Relaxed surfaces of Ag2BeSiO4 (I-4)

Miller indices refer to the conventional cell with roughly a = 4.9 Å, c = 7.3 Å. A slab's termination, or an adsorbate's site, needn't be the most stable one. Unless it was free, the lattice is the bulk crystal's, which may come from another functional.

A (101) slab (6 Ag, 3 Be, 12 O and 3 Si atoms), relaxed in r2SCAN with the first 8 atoms held:
24
Lattice="4.8662 0 0 -2.4331 4.4709 0 0 0 25.6269" pbc="T T F"
Be 0 0.499 11.282
O 3.646 1.596 11.314
O 1.862 3.518 11.796
O 1.22 0.974 12.272
Si 2.433 2.072 12.303
Ag 0 3.645 13.324
O 3.004 2.198 13.831
Ag 0 0.748 14.344
O -1.073 4.255 7.346
Be -0.051 3.164 7.59
O -0.482 1.688 7.761
Si 0.093 0.235 8.208
O 1.336 3.576 8.18
Ag 2.472 1.693 9.033
O 0.595 0.366 9.788
Ag -0.007 3.427 10.296
Be 2.451 2.352 15.338
O 1.223 3.444 15.393
O 1.877 0.916 15.979
O -1.188 2.827 16.365
Si 0.038 3.913 16.423
Ag -0.048 0.933 17.399
O 0.647 4.03 17.945
Ag 2.227 2.386 18.189

A (100) slab (10 Ag, 5 Be, 20 O and 5 Si atoms), relaxed in r2SCAN:
40
Lattice="4.8662 0 0 0 7.5017 0 0 0 26.5579" pbc="T T F"
O 4.538 3.146 7.44
Ag 2.345 3.227 7.374
O 1.31 1.079 7.871
Ag 0.449 5.047 8.404
Si 0.069 1.937 8.478
Be 2.334 0.287 8.686
O 3.737 0.886 8.871
O 1.884 6.503 9.485
O 0.586 2.673 9.844
O 3.676 4.685 10.255
Si 2.468 5.62 10.78
Ag 0.02 0.016 10.862
Ag 2.494 2.06 10.884
Be 4.857 3.767 10.889
O 1.216 4.754 11.386
O 2.972 6.622 11.983
O 4.259 2.875 12.125
O 1.201 0.946 12.707
Be 2.433 0.028 13.279
Si 0 1.892 13.279
Ag 2.433 3.887 13.279
Ag 0 5.685 13.279
O 3.665 0.946 13.851
O 0.607 2.875 14.433
O 1.894 6.622 14.574
O 3.65 4.754 15.172
Ag 4.846 0.016 15.696
Ag 2.372 2.06 15.674
Be 0.009 3.767 15.669
Si 2.398 5.62 15.778
O 1.19 4.685 16.303
O 4.28 2.673 16.714
O 2.982 6.503 17.073
O 1.13 0.886 17.687
Be 2.532 0.287 17.872
Si 4.798 1.937 18.08
Ag 4.418 5.047 18.154
O 3.557 1.079 18.686
O 0.328 3.146 19.118
Ag 2.521 3.227 19.183

A (101) slab (12 Ag, 6 Be, 24 O and 6 Si atoms), relaxed in r2SCAN with the first 18 atoms held:
48
Lattice="4.8662 0 0 0 8.9418 0 0 0 26.6475" pbc="T T F"
Ag 0 3.396 11.282
Ag 2.433 7.867 11.282
Be 0 0.499 12.303
O 3.646 1.596 12.334
Be 2.433 4.969 12.303
O 1.213 6.067 12.334
O 1.862 3.518 12.817
O 4.295 7.989 12.817
O 1.22 0.974 13.293
Si 2.433 2.072 13.324
O 3.653 5.445 13.293
Si 0 6.543 13.324
Ag 0 3.645 14.344
Ag 2.433 8.116 14.344
O 3.004 2.198 14.851
O 0.571 6.669 14.851
Ag 0 0.748 15.365
Ag 2.433 5.219 15.365
Ag 2.249 1.902 7.626
O 3.419 4.038 8.172
O 1.405 8.799 8.22
O 4.421 1.668 8.549
Be 2.4 7.653 8.537
Be 4.621 3.205 8.591
O 1.897 6.226 8.694
O 3.819 8.039 9
Si 0.099 0.239 9.127
O 1.059 3.747 9.17
Si 2.361 4.758 9.177
Ag 4.845 6.307 10.308
Ag 2.428 1.84 10.416
O 0.55 0.383 10.697
O 2.963 4.819 10.702
O 1.155 3.381 16.294
Be 2.417 2.312 16.363
Be 4.859 6.758 16.513
O 3.646 7.847 16.498
O 1.826 0.823 16.665
O 4.315 5.291 17
O 3.607 2.753 17.351
Si 4.864 3.777 17.422
O 1.22 7.278 17.441
Si 2.392 8.418 17.388
Ag 2.333 5.313 18.296
O 0.746 3.785 18.871
O 2.76 8.854 18.932
Ag 0.089 8.915 19.004
Ag 1.949 2.001 19.115

A (112) slab (10 Ag, 5 Be, 20 O and 5 Si atoms), relaxed in r2SCAN with the first 16 atoms held:
40
Lattice="5.0901 0 0 0 6.8819 0 0 0 27.0738" pbc="T T F"
O 0.057 2.174 12.267
O 2.599 6.423 12.271
O 1.985 3.9 12.94
O 4.527 4.708 12.944
Ag 0.438 0 13.239
Ag 2.983 1.72 13.239
Be 0.438 3.441 13.239
Si 2.983 5.161 13.239
O 0.273 2.982 14.807
O 2.821 5.615 14.803
O 4.749 0.459 15.475
O 2.2 1.267 15.479
Be 3.202 0 15.775
Si 0.657 1.72 15.775
Ag 3.202 3.441 15.775
Ag 0.657 5.161 15.775
O 2.202 6.56 7.396
Ag 2.213 1.785 7.846
O 1.58 3.925 7.927
O 4.106 4.75 7.928
Ag 5.058 0.036 8.027
Si 2.573 5.216 8.226
Be 0.114 3.831 8.456
O 4.922 2.941 9.696
O 2.4 5.543 9.832
O 4.311 0.455 10.362
O 1.765 1.253 10.416
Si 0.227 1.699 10.699
Ag 2.762 3.369 10.699
Be 2.768 6.879 10.699
Ag 0.275 5.234 10.807
O 0.488 2.243 17.322
O 3.037 6.36 17.275
Be 0.922 3.6 17.934
O 2.456 3.872 18.122
Ag 3.233 1.582 18.171
O 4.981 4.723 18.185
Si 3.412 5.228 18.39
O 3.225 5.885 19.844
Ag 1.002 6.088 19.805

A (213) slab (14 Ag, 7 Be, 28 O and 7 Si atoms), relaxed in r2SCAN with the first 22 atoms held:
56
Lattice="5.0901 0 0 2.3261 10.6296 0 0 0 26.5153" pbc="T T F"
Si 5.309 1.066 11.122
O 2.383 5.08 11.107
Ag 2.764 2.737 11.533
Ag 5.309 4.408 11.943
O 4.925 9.205 12.125
O 4.311 6.596 12.172
Be 2.764 6.078 12.354
O 1.763 7.379 12.369
O 5.147 1.134 12.749
Si 5.309 7.749 12.764
Ag 2.764 9.42 13.174
Ag 2.983 0.461 13.585
O 1.985 2.649 13.814
O 2.599 5.259 13.766
Be 5.528 2.132 13.995
O 4.527 3.433 14.01
Si 2.983 3.803 14.406
O 5.147 7.817 14.39
Ag 5.528 5.474 14.816
Ag 2.983 7.144 15.226
O 5.363 1.312 15.408
O 7.075 9.332 15.455
O 3.814 7.932 7.372
O 4.602 10.554 7.368
O 6.382 8.616 7.584
Ag 5.049 0.049 7.795
Be 2.404 7.573 7.777
Si 4.845 9.03 7.918
Ag 2.168 1.782 8.296
O 2.125 6.384 8.78
O 1.592 3.764 8.963
O 4.119 4.628 9.11
Be 5.201 3.601 9.409
Si 2.578 4.987 9.462
O 4.672 9.044 9.566
Ag 5.063 6.735 9.756
Ag 2.557 8.429 10.356
O 4.896 2.521 10.478
O 6.64 10.571 10.516
Be 5.095 10.079 10.708
O 1.778 0.753 10.789
Be 5.522 8.758 15.671
O 4.493 10.086 15.923
O 2.907 3.878 16.066
Si 2.911 10.479 16.161
Ag 3.184 1.433 16.561
Ag 5.649 3.109 16.745
O 5.373 7.629 16.796
Be 3.368 5.006 17.073
O 4.874 5.13 17.508
O 2.324 6.009 17.55
O 0.108 0.086 17.699
Si 5.852 6.462 17.789
Ag 6.511 9.12 18.618
Ag 3.541 7.524 19.089
O 5.746 7.132 19.285

A (123) slab (14 Ag, 7 Be, 28 O and 7 Si atoms), relaxed in r2SCAN with the first 23 atoms held:
56
Lattice="5.0901 0 0 -2.3261 10.6296 0 0 0 26.9006" pbc="T T F"
Be 3.202 1.815 11.483
O 1.041 5.833 11.493
Si 0.657 0.144 11.893
O 1.654 1.44 11.883
O 4.203 0.655 12.072
O 3.583 3.277 12.125
Ag 0.876 9.103 12.304
Ag 3.421 7.432 12.714
Be 0.876 5.761 13.124
O -1.285 9.779 13.134
Si 3.421 4.09 13.535
O -0.672 5.387 13.525
O 1.877 4.601 13.714
O 1.257 7.223 13.766
Ag 0.876 2.419 13.945
Ag 3.421 0.749 14.356
O 3.805 3.096 14.776
Be -1.45 9.707 14.766
Si 1.095 8.037 15.176
O 2.092 9.333 15.166
O 1.257 0.54 15.408
O -0.449 8.548 15.355
Ag 3.64 6.366 15.587
O 3.216 1.433 7.433
Ag 0.382 1.319 7.573
O 4.03 3.928 8.399
Si 3.041 2.624 8.527
O 1.479 3.178 8.52
Be 0.428 4.341 8.491
O 0.82 5.776 8.906
Ag 0.942 10.309 9.261
O 3.381 1.903 9.947
O 1.605 8.093 10.112
Si 0.639 6.737 10.175
Be 3.142 8.415 10.237
Ag 3.115 5.004 10.308
O -0.917 7.262 10.362
O -1.516 9.873 10.532
Ag 0.648 3.425 10.989
Ag 1.056 4.572 15.891
Be 3.676 3.026 16.386
O 1.489 7.108 16.468
Si 1.156 1.33 16.838
O 2.147 2.639 16.857
O -0.382 1.865 17.049
O 4.021 4.513 16.965
Ag 1.392 10.327 17.128
Be 1.144 6.521 17.857
Ag -0.886 8.734 17.889
O 1.648 0.339 18.064
Si 3.775 5.243 18.427
O -0.321 6.571 18.399
O 2.236 5.745 18.58
Ag 1.121 3.703 19.028
Ag 3.328 2.068 19.079
O 4.096 4.127 19.57
